Relaxed structures from a DFT study of gaseous HfCp(NMe2)2; name: (cyclopentadienyl)bis(dimethylamido)hafnium

They can include metastable forms and fragments. An ion may have rearranged or come apart. Learned potentials proposed many of the starting structures.

The neutral form of HfCp(NMe2)2 (9 C, 17 H, 1 Hf and 2 N atoms, doublet), relaxed in ωB97X-D3(BJ):
29
pbc="F F F"
Hf -0.268 0.034 0.111
C -1.561 -2.03 0.883
C -2.489 -1.215 0.205
C -2.61 0.014 0.915
C -1.766 -0.071 2.059
C -1.091 -1.321 2.024
H -1.228 -3.022 0.575
H -3.003 -1.462 -0.725
H -3.289 0.831 0.67
H -1.631 0.703 2.816
H -0.385 -1.694 2.765
C -0.097 -2.079 -2.341
N 0.285 -0.871 -1.642
C 1.314 -0.146 -2.377
H -0.48 -1.856 -3.356
H 0.761 -2.77 -2.462
H -0.885 -2.616 -1.796
H 0.971 0.125 -3.394
H 1.576 0.797 -1.867
H 2.245 -0.738 -2.484
C 2.451 1.504 0.657
N 1.005 1.527 0.733
C 0.51 2.719 1.394
H 2.917 1.562 1.661
H 2.85 2.348 0.059
H 2.803 0.569 0.189
H -0.594 2.713 1.434
H 0.807 3.643 0.86
H 0.883 2.804 2.435

The cation of HfCp(NMe2)2 (9 C, 17 H, 1 Hf and 2 N atoms, charge +1, singlet), relaxed in ωB97X-D3(BJ):
29
pbc="F F F"
Hf -0.462 0.325 -0.12
C -1.291 -1.625 1.101
C -2.296 -1.361 0.133
C -2.851 -0.088 0.417
C -2.222 0.415 1.596
C -1.26 -0.533 2.019
H -0.675 -2.523 1.16
H -2.571 -2.007 -0.701
H -3.659 0.397 -0.135
H -2.458 1.358 2.093
H -0.611 -0.449 2.891
C 0.213 -2.182 -2.117
N 0.186 -0.833 -1.587
C 0.785 0.164 -2.473
H -0.329 -2.245 -3.077
H 1.25 -2.517 -2.289
H -0.256 -2.875 -1.406
H 0.287 0.192 -3.457
H 0.688 1.197 -2.044
H 1.869 0.019 -2.621
C 2.476 1.168 0.375
N 1.067 1.309 0.739
C 0.916 2.153 1.923
H 3.056 0.762 1.222
H 2.914 2.144 0.101
H 2.602 0.479 -0.472
H -0.144 2.278 2.194
H 1.331 3.159 1.741
H 1.444 1.719 2.791

The anion of HfCp(NMe2)2 (9 C, 17 H, 1 Hf and 2 N atoms, charge -1, singlet), relaxed in ωB97X-D3(BJ):
29
pbc="F F F"
Hf -0.24 0.015 0.146
C -1.608 -2.076 0.876
C -2.528 -1.219 0.257
C -2.547 0.033 0.95
C -1.653 -0.117 2.071
C -1.007 -1.4 1.982
H -1.317 -3.065 0.517
H -3.072 -1.43 -0.666
H -3.257 0.839 0.779
H -1.432 0.65 2.816
H -0.338 -1.849 2.714
C -0.191 -2.028 -2.402
N 0.268 -0.875 -1.678
C 1.357 -0.227 -2.374
H -0.545 -1.767 -3.426
H 0.61 -2.793 -2.531
H -1.028 -2.513 -1.879
H 1.063 0.109 -3.394
H 1.694 0.673 -1.832
H 2.243 -0.893 -2.492
C 2.488 1.592 0.781
N 1.052 1.548 0.758
C 0.455 2.742 1.302
H 2.895 1.714 1.81
H 2.897 2.435 0.174
H 2.908 0.653 0.381
H -0.647 2.685 1.235
H 0.756 3.661 0.752
H 0.725 2.903 2.373
